Relaxed structures: PbTiO3/CaSnO3 on La0.5Y0.5GaO3(001)

Each layer is strained to the substrate's lattice, and an alloy is one ordered cell. In a superlattice, the layers' middles were held while the interfaces relaxed.

Bulk CaSnO3, strained in its (001) plane, started from a⁻a⁻c⁺ tilts (CaSnO3), relaxed in r2SCAN:
{"group": "Pnma", "cell": {"a": 5.441, "b": 8.077, "c": 5.441}, "sites": [["Ca", "4c", 0.0493, 0.75, 0.488], ["O", "4c", 0.0323, 0.25, 0.0979], ["O", "8d", 0.1951, 0.0537, 0.6935], ["Sn", "4a", 0, 0, 0]]}

Bulk CaSnO3, strained in its (001) plane, started from a⁻a⁻c⁻ tilts (CaSnO3), relaxed in r2SCAN:
{"group": "C2/c", "cell": {"a": 9.778, "b": 5.441, "c": 5.441, "beta": 123.35}, "sites": [["Ca", "4e", 0, 0.2575, 0.25], ["O", "4e", 0, 0.3207, 0.75], ["O", "8f", 0.2161, 0.0662, 0.6501], ["Sn", "4c", 0.25, 0.25, 0]]}

A superlattice of the two layers (11 Ca, 72 O, 13 Pb, 11 Sn and 13 Ti atoms), relaxed in r2SCAN:
120
Lattice="5.441 0 0 0 5.441 0 0 -0.0013 48.3567" pbc="T T T"
Ti 2.67 2.683 0.148
Sn 0.016 5.403 0.059
O 3.819 1.163 0.368
O 4.285 3.805 0.373
Ca 5.392 2.475 1.979
O 2.271 2.838 2.022
Ca 2.772 5.187 1.976
O 0.487 0.143 2.067
O 3.752 1.039 3.618
O 4.394 3.763 3.608
Sn 2.732 2.713 4.065
Sn 5.426 5.437 4.061
O 1.055 1.652 4.479
O 1.66 4.364 4.474
Ca 2.648 0.264 6.057
O 3.262 2.537 6.068
Ca 0.072 2.986 6.062
O 4.9 5.258 6.066
O 1.053 1.659 7.643
O 1.668 4.379 7.643
Sn 0 0 8.077
Sn 2.72 2.72 8.077
O 3.773 1.062 8.51
O 4.388 3.782 8.51
O 0.533 0.176 10.096
Ca 5.376 2.452 10.096
O 2.188 2.896 10.096
Ca 2.786 5.173 10.096
O 3.773 1.062 11.681
O 4.388 3.782 11.681
Sn 0 0 12.115
Sn 2.72 2.72 12.115
O 1.053 1.659 12.548
O 1.668 4.379 12.548
Ca 2.655 0.268 14.134
O 3.253 2.545 14.134
Ca 0.065 2.989 14.134
O 4.908 5.265 14.134
O 1.053 1.657 15.7
O 1.662 4.382 15.726
Sn 5.433 0.009 16.148
Sn 2.718 2.719 16.146
O 3.762 1.058 16.58
O 4.384 3.785 16.591
O 0.505 0.202 18.16
Ca 5.365 2.481 18.196
O 2.193 2.869 18.155
Ca 2.768 5.17 18.179
O 3.768 1.076 19.792
O 4.359 3.805 19.807
Sn 0.007 0.013 20.174
Sn 2.683 2.71 20.176
O 1.705 4.439 20.411
O 0.958 1.75 20.602
Pb 2.703 0.094 22.297
O 3.077 2.737 22.256
O 5.193 5.291 22.268
Ca 0.011 2.892 22.406
O 1.21 1.496 24.03
O 1.466 4.154 24.098
Ti 5.432 0.086 24.217
Ti 2.766 2.799 24.207
O 3.955 1.214 24.348
O 4.235 3.918 24.368
O 2.609 2.654 26.242
O 0.138 5.412 26.237
Pb 2.729 0.106 26.277
Pb 0.029 2.828 26.258
Ti 0.023 0.061 28.246
O 4.205 1.437 28.208
Ti 2.716 2.779 28.241
O 3.977 4.16 28.196
O 1.522 1.178 28.299
O 1.223 3.901 28.291
Pb 2.736 0.054 30.271
O 2.752 2.691 30.261
Pb 5.435 2.777 30.27
O 5.42 5.408 30.261
Ti 0 -0.001 32.267
O 3.93 1.209 32.267
O 1.209 1.511 32.267
Ti 2.72 2.72 32.267
O 4.232 3.929 32.267
O 1.511 4.231 32.267
O 0 -0.001 34.278
Pb 2.72 -0.001 34.278
Pb 0 2.72 34.278
O 2.72 2.72 34.278
Ti 0 -0.001 36.289
O 1.511 1.208 36.289
O 4.232 1.511 36.289
Ti 2.72 2.72 36.289
O 1.209 3.929 36.289
O 3.93 4.231 36.289
O 0 -0.001 38.301
Pb 2.721 -0.001 38.301
Pb 0 2.72 38.301
O 2.721 2.72 38.301
O 3.94 1.249 40.334
O 1.186 1.557 40.291
Ti 2.716 2.674 40.343
O 4.221 3.978 40.331
O 1.522 4.283 40.285
Ti 0.012 5.398 40.284
O 0.063 0.049 42.327
Pb 0.021 2.627 42.31
O 2.651 2.788 42.296
Pb 2.716 5.337 42.31
O 4.182 1.502 44.251
O 3.977 4.221 44.26
Ti 5.43 5.393 44.284
O 1.411 1.351 44.394
Ti 2.74 2.671 44.405
O 1.301 4.069 44.405
O 5.258 0.066 46.346
Pb 5.437 2.645 46.288
O 2.884 2.748 46.343
Pb 2.719 5.366 46.288
O 1.111 1.675 48.241
O 1.706 4.333 48.235
